Relaxed structures: I41md NbP(001) on Fm-3m CaSe(100)

8 cells of NbP(001) on 5 of CaSe(100), with [110] along [01-3]; the film is strained by −0.7% and −0.7% in the plane and +0.8% along its normal. The learned potential PET-MAD placed the film on the substrate, for up to three pairs of terminations. DFT then relaxed up to 6 Å on each side of the interface, with the rest of the substrate held and the rest of the film rigid, and the same atoms of each slab alone.

The interface (35 Ca, 40 Nb, 40 P and 35 Se atoms), relaxed in r2SCAN+rVV10:
150
Lattice="4.1864 8.3727 0 -8.3727 4.1864 0 0 0 46.08" pbc="T T F"
Se -2.093 2.092 6.724
Se -6.279 6.279 6.724
Se -2.093 6.279 6.724
Se 2.094 6.279 6.724
Se -2.093 10.465 6.724
Ca -8.372 4.185 6.836
Ca -4.186 4.185 6.836
Ca 0.001 4.185 6.836
Ca -4.186 8.372 6.836
Ca 0.001 8.372 6.836
Ca -2.093 2.093 9.69
Se -4.188 4.186 9.731
Se -0.002 4.186 9.731
Ca -6.279 6.279 9.69
Ca -2.093 6.279 9.69
Ca 2.094 6.279 9.69
Se -4.188 8.372 9.731
Se -0.002 8.372 9.731
Se 4.185 8.372 9.731
Ca -2.093 10.466 9.69
Ca 0 0 12.669
Se -2.093 2.093 12.669
Ca -4.186 4.186 12.669
Ca 0 4.186 12.669
Se -6.279 6.279 12.669
Se -2.093 6.28 12.669
Se 2.093 6.279 12.669
Ca -4.186 8.373 12.669
Ca 0 8.373 12.669
Se -2.093 10.466 12.669
Se 0 0 15.629
Ca -2.093 2.093 15.629
Se -4.186 4.186 15.629
Se 0 4.186 15.629
Ca -6.279 6.279 15.629
Ca -2.093 6.28 15.629
Ca 2.093 6.279 15.629
Se -4.186 8.373 15.629
Se 0 8.373 15.629
Ca -2.093 10.466 15.629
Ca 0 0 18.589
Se -2.093 2.093 18.589
Ca -4.186 4.186 18.589
Ca 0 4.186 18.589
Se -6.279 6.279 18.589
Se -2.093 6.28 18.589
Se 2.093 6.279 18.589
Ca -4.186 8.373 18.589
Ca 0 8.373 18.589
Se -2.093 10.466 18.589
Se -8.35 4.196 21.499
Se -0.024 4.179 21.499
Ca 2.092 6.281 21.461
Se -4.178 8.353 21.509
Se -0.01 8.395 21.509
Ca -2.092 2.089 21.574
Se -4.187 4.188 21.618
Ca -6.283 6.287 21.574
Ca -2.088 6.288 21.572
Ca -2.101 10.459 21.572
Se 2.092 6.281 24.285
Ca 0.108 4.26 24.372
Ca 0.074 8.286 24.402
Ca 4.075 8.303 24.373
Ca -4.262 8.464 24.402
Ca -4.187 4.188 24.551
Se -2.027 2.054 24.668
Se -6.348 6.323 24.669
Se -2.04 6.359 24.675
Se -2.149 10.39 24.675
Nb -0.001 2.096 26.928
Nb 2.092 6.283 26.963
Nb -2.094 8.375 26.962
Nb -1.125 5.286 27.1
Nb -5.324 7.247 27.128
Nb 1.135 9.504 27.128
Nb -3.064 11.465 27.1
Nb -4.188 4.189 27.415
P 0.033 7.373 27.849
P -4.222 9.378 27.849
P 0.981 4.23 27.862
P 3.203 8.335 27.862
P -2 3.192 27.975
P -6.377 5.186 27.975
P -3.172 6.356 27.956
P -1.016 10.394 27.957
Nb -1.556 1.556 29.842
Nb 0.503 5.761 29.814
Nb -6.818 6.822 29.842
Nb -4.69 10.99 29.814
Nb -5.747 3.656 29.882
Nb -2.627 4.722 29.882
Nb -3.672 7.871 29.855
Nb -0.515 8.88 29.855
P -3.647 2.596 30.825
P -0.524 3.67 30.81
P -7.85 4.708 30.81
P -4.727 5.782 30.825
P -1.573 6.811 30.813
P 1.583 7.831 30.796
P -5.77 8.92 30.796
P -2.615 9.94 30.813
Nb -2.094 3.142 32.718
Nb 1.046 4.189 32.718
Nb -6.28 5.235 32.718
Nb -3.14 6.282 32.718
Nb 0 7.328 32.718
Nb 3.139 8.375 32.718
Nb -4.187 9.422 32.718
Nb -1.047 10.468 32.718
P 0 2.096 33.677
P -4.186 4.19 33.677
P -1.046 5.236 33.677
P 2.094 6.283 33.677
P -5.233 7.33 33.677
P -2.093 8.376 33.677
P 1.047 9.423 33.677
P -3.139 11.516 33.677
Nb -3.658 2.619 35.572
Nb -0.518 3.666 35.572
Nb -7.845 4.713 35.572
Nb -4.705 5.759 35.572
Nb -1.565 6.806 35.572
Nb 1.575 7.852 35.572
Nb -5.751 8.899 35.572
Nb -2.611 9.946 35.572
P -1.565 1.571 36.551
P -5.751 3.665 36.551
P -2.611 4.711 36.551
P 0.528 5.758 36.551
P -6.798 6.804 36.551
P -3.658 7.851 36.551
P -0.518 8.898 36.551
P -4.705 10.991 36.551
Nb 0.009 2.095 38.489
Nb -4.177 4.188 38.489
Nb -1.038 5.234 38.489
Nb 2.102 6.281 38.489
Nb -5.224 7.328 38.489
Nb -2.084 8.374 38.489
Nb 1.056 9.421 38.489
Nb -3.131 11.514 38.489
P -2.087 3.141 39.39
P 1.053 4.187 39.39
P -6.273 5.234 39.39
P -3.134 6.28 39.39
P 0.006 7.327 39.39
P 3.146 8.374 39.39
P -4.18 9.42 39.39
P -1.04 10.467 39.39

The strained slab of I41md NbP(001) alone (40 Nb and 40 P atoms), relaxed in r2SCAN+rVV10:
80
Lattice="4.1864 8.3727 0 -8.3727 4.1864 0 0 0 25.6" pbc="T T F"
Nb 0.007 2.096 6.608
Nb -4.179 4.189 6.608
Nb -1.039 5.236 6.608
Nb 2.1 6.283 6.608
Nb -5.226 7.329 6.608
Nb -2.086 8.376 6.608
Nb 1.054 9.422 6.608
Nb -3.133 11.515 6.608
P -2.086 3.143 7.459
P 1.054 4.189 7.459
P -6.272 5.236 7.459
P -3.133 6.283 7.459
P 0.007 7.329 7.459
P 3.147 8.376 7.459
P -4.179 9.422 7.459
P -1.039 10.469 7.459
Nb -1.562 1.573 9.367
Nb -5.749 3.666 9.367
Nb -2.609 4.713 9.367
Nb 0.531 5.759 9.367
Nb -6.795 6.806 9.367
Nb -3.656 7.853 9.367
Nb -0.516 8.899 9.367
Nb -4.702 10.992 9.367
P -3.656 2.62 10.333
P -0.516 3.666 10.333
P -7.842 4.713 10.333
P -4.702 5.759 10.333
P -1.563 6.806 10.333
P 1.577 7.853 10.333
P -5.749 8.899 10.333
P -2.609 9.946 10.333
Nb -2.086 3.143 12.233
Nb 1.054 4.189 12.233
Nb -6.272 5.236 12.233
Nb -3.132 6.282 12.233
Nb 0.007 7.329 12.233
Nb 3.147 8.376 12.233
Nb -4.179 9.422 12.233
Nb -1.039 10.469 12.233
P 0.008 2.097 13.192
P -4.178 4.19 13.192
P -1.038 5.237 13.192
P 2.101 6.283 13.192
P -5.225 7.33 13.192
P -2.085 8.377 13.192
P 1.055 9.423 13.192
P -3.131 11.516 13.192
Nb -3.65 2.62 15.087
Nb -0.511 3.667 15.087
Nb -7.837 4.713 15.087
Nb -4.697 5.76 15.087
Nb -1.557 6.806 15.087
Nb 1.583 7.853 15.087
Nb -5.744 8.899 15.087
Nb -2.604 9.946 15.087
P -1.557 1.572 16.066
P -5.743 3.665 16.066
P -2.604 4.712 16.066
P 0.536 5.758 16.066
P -6.79 6.805 16.066
P -3.65 7.851 16.066
P -0.51 8.898 16.066
P -4.697 10.991 16.066
Nb 0.017 2.095 18.004
Nb -4.17 4.188 18.004
Nb -1.03 5.235 18.004
Nb 2.11 6.281 18.004
Nb -5.216 7.328 18.004
Nb -2.076 8.374 18.004
Nb 1.063 9.421 18.004
Nb -3.123 11.514 18.004
P -2.079 3.141 18.905
P 1.061 4.188 18.905
P -6.266 5.234 18.905
P -3.126 6.281 18.905
P 0.014 7.328 18.905
P 3.154 8.374 18.905
P -4.172 9.421 18.905
P -1.033 10.467 18.905
